Relaxed point defects in Hg4Ti6Ta4O25 (P2/c)

Each is one defect in a periodic cell, named by the atoms that it adds and removes. Nearby atoms may have rearranged, and its site needn't be the most stable one. Unless it was free, the lattice is the bulk crystal's, which may come from another functional.

One O vacancy (Hg32O199Ta32Ti48), relaxed in r2SCAN+U:
311
Lattice="-0.4735 9.5279 -5.5058 0 -19.0557 0 -36.7575 0 5.5024" pbc="T T T"
Hg -1.784 -3.458 -5.204
Hg -1.797 1.178 -5.183
Hg -1.804 5.995 -5.2
Hg -1.429 -8.056 -4.921
O -0.355 -4.354 -4.129
O -0.355 0.256 -4.129
O -0.355 5.12 -4.129
O -10.559 -6.851 -3.865
O -10.56 -2.087 -3.865
O -10.558 2.674 -3.865
O -10.556 7.439 -3.865
Ta -4.791 -10.747 -3.82
Ta -4.774 -5.948 -3.833
Ta -4.74 -1.192 -3.807
Ta -4.747 3.543 -3.816
O -3.071 -11.509 -3.571
Ti -12.246 -5.959 -3.593
O -3.007 -1.902 -3.554
Ti -12.244 -1.196 -3.574
O -3.045 2.762 -3.556
Ti -12.239 3.581 -3.57
Ti -12.235 8.349 -3.6
O -6.621 -9.824 -3.497
O -3.081 -6.73 -3.537
O -6.619 -5.059 -3.5
O -6.612 -0.292 -3.498
O -6.609 4.451 -3.494
O -8.02 -7.447 -2.961
O -8.027 -2.696 -2.968
O -8.017 2.065 -2.956
O -8.025 6.828 -2.959
O -15.288 -7.459 -2.86
O -15.289 -2.693 -2.86
O -15.289 2.072 -2.861
O -15.287 6.836 -2.859
Ti -9.751 -8.314 -2.792
Ti -9.742 -3.575 -2.778
Ti -9.736 1.2 -2.754
Ti -9.728 5.971 -2.755
O -4.164 -9.295 -2.602
O -11.45 -9.238 -2.589
O -11.455 -4.475 -2.586
O -4.163 -4.499 -2.613
O -11.451 0.289 -2.579
O -4.16 0.26 -2.582
O -4.149 5.014 -2.608
O -11.45 5.051 -2.58
Hg -1.569 -10.733 -2.505
Hg -1.601 -5.918 -2.409
Hg -1.552 3.533 -2.436
Hg -1.605 -1.13 -2.293
Hg -19.804 -8.343 -2.1
Hg -19.804 -3.578 -2.1
Hg -19.803 1.186 -2.1
Hg -19.805 5.95 -2.098
O -12.842 -11.596 -2.018
O -5.479 -11.613 -1.987
O -16.465 -10.061 -1.985
O -23.683 -9.206 -1.967
O -12.844 -6.83 -2.021
O -5.472 -6.838 -1.992
O -16.467 -5.3 -1.986
O -23.681 -4.444 -1.967
O -12.846 -2.066 -2.02
O -5.467 -2.072 -1.986
O -16.466 -0.534 -1.985
O -23.682 0.322 -1.969
O -12.845 2.698 -2.019
O -5.43 2.689 -1.965
O -16.464 4.232 -1.985
O -23.682 5.086 -1.967
Ti -7.2 -10.638 -1.787
Ti -7.212 -5.908 -1.816
Ti -7.158 -1.07 -1.76
Ta -14.725 -10.704 -1.697
O -8.922 -9.823 -1.65
Ta -14.728 -5.946 -1.699
O -8.924 -5.06 -1.655
Ta -14.726 -1.179 -1.697
O -8.921 -0.292 -1.65
Ta -14.725 3.583 -1.696
Ti -7.142 3.624 -1.75
O -8.905 4.467 -1.646
O -0.132 -14.592 -1.374
Ta -4.501 -13.064 -1.075
O -10.32 -12.206 -1.112
Ta -22.743 -10.704 -1.059
O -28.546 -9.823 -1.106
Ta -4.517 -8.306 -1.081
O -10.322 -7.442 -1.114
Ta -22.74 -5.946 -1.058
O -28.544 -5.06 -1.101
Ta -4.539 -3.554 -1.065
O -10.322 -2.681 -1.112
Ta -22.741 -1.179 -1.059
O -28.547 -0.292 -1.106
O -0.224 -0.264 -1.079
O -10.32 2.087 -1.112
Ta -22.743 3.583 -1.06
O -28.563 4.467 -1.11
Ti -30.309 -1.07 -0.996
Ta -4.377 1.248 -1.023
Ti -30.326 3.624 -1.007
Ti -30.268 8.418 -0.969
Ti -12.029 -13.062 -0.852
Ti -30.256 -5.908 -0.941
O -13.786 -13.97 -0.789
O -2.803 -12.253 -0.846
O -21.003 -10.061 -0.771
O -13.785 -9.206 -0.79
O -6.378 -9.224 -0.754
Ti -12.016 -8.317 -0.833
O -2.791 -7.576 -0.817
O -31.996 -6.838 -0.765
O -21.001 -5.3 -0.77
O -13.787 -4.444 -0.79
Ti -12.014 -3.585 -0.827
O -2.833 -2.787 -0.813
O -32.001 -2.072 -0.77
O -21.002 -0.534 -0.771
O -13.785 0.322 -0.788
Ti -12.007 1.188 -0.828
O -2.648 1.857 -0.763
O -21.004 4.232 -0.771
O -31.989 7.443 -0.769
O -6.36 -13.993 -0.748
Hg -17.663 -13.106 -0.658
Hg -17.664 -8.343 -0.657
O -24.624 -6.83 -0.736
O -6.387 -4.47 -0.745
Hg -17.664 -3.578 -0.656
O -24.622 -2.066 -0.736
O -6.383 0.317 -0.747
Hg -17.664 1.186 -0.657
O -24.622 2.698 -0.737
O -24.626 7.46 -0.738
O -7.772 -16.367 -0.195
O -7.778 -11.601 -0.199
O -33.304 -9.295 -0.154
O -26.018 -9.238 -0.168
O -7.788 -6.84 -0.207
O -26.013 -4.475 -0.17
O -7.784 -2.067 -0.205
O -33.307 0.26 -0.174
O -26.017 0.289 -0.178
O -26.017 5.051 -0.176
O -15.05 -11.605 -0.109
O -15.052 -6.841 -0.108
O -33.304 -4.499 -0.144
O -15.051 -2.076 -0.107
O -15.052 2.687 -0.106
O -33.318 5.014 -0.149
Ti -9.52 -15.455 -0.036
Ti -9.516 -10.704 -0.009
Ti -27.717 -8.314 0.036
Ti -9.506 -5.98 -0.012
Ti -27.725 -3.575 0.021
Ti -9.497 -1.241 -0.034
Ti -27.731 1.2 -0.002
Ti -27.74 5.971 -0.001
O -3.888 -14.525 0.131
O -22.181 -12.22 0.103
O -22.18 -7.459 0.104
O -3.921 -5.014 0.15
O -22.179 -2.693 0.104
O -3.965 -0.268 0.142
O -22.179 2.072 0.104
O -11.212 -14.586 0.17
O -11.214 -9.821 0.17
O -3.937 -9.755 0.156
O -29.448 -7.447 0.205
O -11.217 -5.059 0.17
O -29.44 -2.696 0.212
O -11.216 -0.294 0.176
O -29.451 2.065 0.199
O -29.443 6.828 0.203
O -12.609 -16.995 0.733
O -5.198 -16.971 0.749
O -12.609 -12.231 0.731
Hg -19.567 -10.72 0.652
O -30.847 -9.824 0.741
O -12.609 -7.469 0.73
Hg -19.564 -5.954 0.654
O -30.849 -5.059 0.744
O -12.607 -2.706 0.73
Hg -19.567 -1.19 0.655
O -30.856 -0.292 0.741
Hg -19.571 3.575 0.654
O -30.858 4.451 0.737
O -16.23 -13.763 0.768
O -5.209 -12.208 0.769
O -34.397 -11.509 0.814
Ti -25.233 -10.707 0.843
O -23.446 -9.856 0.785
O -16.227 -9 0.766
O -5.23 -7.443 0.761
O -34.387 -6.73 0.78
Ti -25.222 -5.959 0.837
O -23.442 -5.092 0.785
O -16.227 -4.234 0.767
O -5.243 -2.698 0.771
O -34.461 -1.902 0.798
Ti -25.224 -1.196 0.818
O -23.445 -0.327 0.784
O -16.229 0.527 0.767
O -34.423 2.762 0.8
Ti -25.229 3.581 0.814
O -23.446 4.438 0.784
Ti -6.974 -17.9 0.929
Ti -6.968 -13.09 0.965
Ti -6.96 -8.376 0.972
Ti -6.963 -3.662 0.969
O -8.678 -13.995 1.094
Ta -14.49 -13.12 1.056
O -26.911 -11.617 1.109
Ta -32.676 -10.747 1.064
O -8.68 -9.234 1.099
Ta -14.487 -8.355 1.056
O -26.908 -6.851 1.109
Ta -32.693 -5.948 1.076
O -8.684 -4.478 1.104
Ta -14.487 -3.588 1.058
O -26.907 -2.087 1.109
Ta -32.728 -1.192 1.051
O -8.672 0.303 1.098
Ta -14.489 1.172 1.055
O -26.91 2.674 1.108
Ta -32.721 3.543 1.06
O -28.31 -14.006 1.646
Ta -22.507 -13.116 1.692
O -28.322 -9.224 1.652
Ta -22.505 -8.356 1.695
O -28.316 -4.467 1.656
Ta -22.504 -3.592 1.693
O -28.314 0.294 1.65
Ta -22.507 1.173 1.693
Ti -30.031 -13.19 1.781
Ti -30.021 -8.372 1.82
Ti -30.026 -3.563 1.785
Ti -30.034 1.152 1.778
O -13.552 -14.62 1.964
O -20.767 -13.762 1.983
O -31.751 -12.226 1.979
O -24.387 -12.233 2.02
O -13.549 -9.855 1.966
O -20.766 -9.001 1.983
O -24.386 -7.467 2.016
O -31.796 -7.443 2.001
O -13.548 -5.09 1.966
O -20.764 -4.235 1.981
O -31.785 -2.681 1.981
O -24.386 -2.703 2.018
O -13.548 -0.328 1.965
O -20.767 0.528 1.983
O -31.764 2.085 1.988
O -24.386 2.059 2.02
Hg -17.431 -15.482 2.096
Hg -17.427 -10.718 2.095
Hg -17.424 -5.953 2.095
Hg -17.427 -1.192 2.097
Hg -36.039 -8.056 2.165
Hg -35.664 -13.061 2.444
Hg -35.684 -3.458 2.448
Hg -35.671 1.178 2.427
O -25.778 -14.587 2.58
O -33.073 -14.542 2.6
O -33.03 -9.796 2.607
O -25.778 -9.822 2.573
O -25.782 -5.058 2.58
O -33.106 -4.998 2.619
O -25.781 -0.293 2.58
O -33.057 -0.227 2.593
Ti -27.488 -15.507 2.761
Ti -27.497 -10.769 2.784
Ti -27.474 -5.927 2.786
Ti -27.478 -1.177 2.759
O -21.943 -16.369 2.858
O -21.943 -11.604 2.857
O -29.223 -6.84 2.945
O -21.942 -6.841 2.856
O -29.216 -2.073 2.949
O -21.945 -2.077 2.859
O -29.206 -16.368 2.956
O -29.21 -11.595 2.955
O -30.608 -13.997 3.495
O -30.612 -9.211 3.497
O -34.346 -7.671 3.513
O -30.634 -4.465 3.497
O -30.617 0.304 3.504
Ti -24.978 -17.845 3.583
Ti -24.981 -13.113 3.576
O -34.162 -12.315 3.562
Ti -24.987 -8.34 3.577
Ti -24.966 -3.534 3.601
O -34.191 -2.725 3.596
O -34.203 1.952 3.567
Ta -32.456 -13.082 3.815
O -36.771 -9.792 3.828
Ta -32.617 -8.28 3.773
Ta -32.494 -3.536 3.824
Ta -32.477 1.222 3.831
O -26.672 -16.97 3.863
O -26.672 -12.209 3.862
O -26.674 -7.441 3.861
O -26.674 -2.678 3.861
O -36.862 -5.064 4.123
O -31.564 -6.839 4.715
Hg -35.389 -10.658 5.043
Hg -35.393 -15.446 5.158
Hg -35.443 -5.995 5.186
Hg -35.425 -1.205 5.255
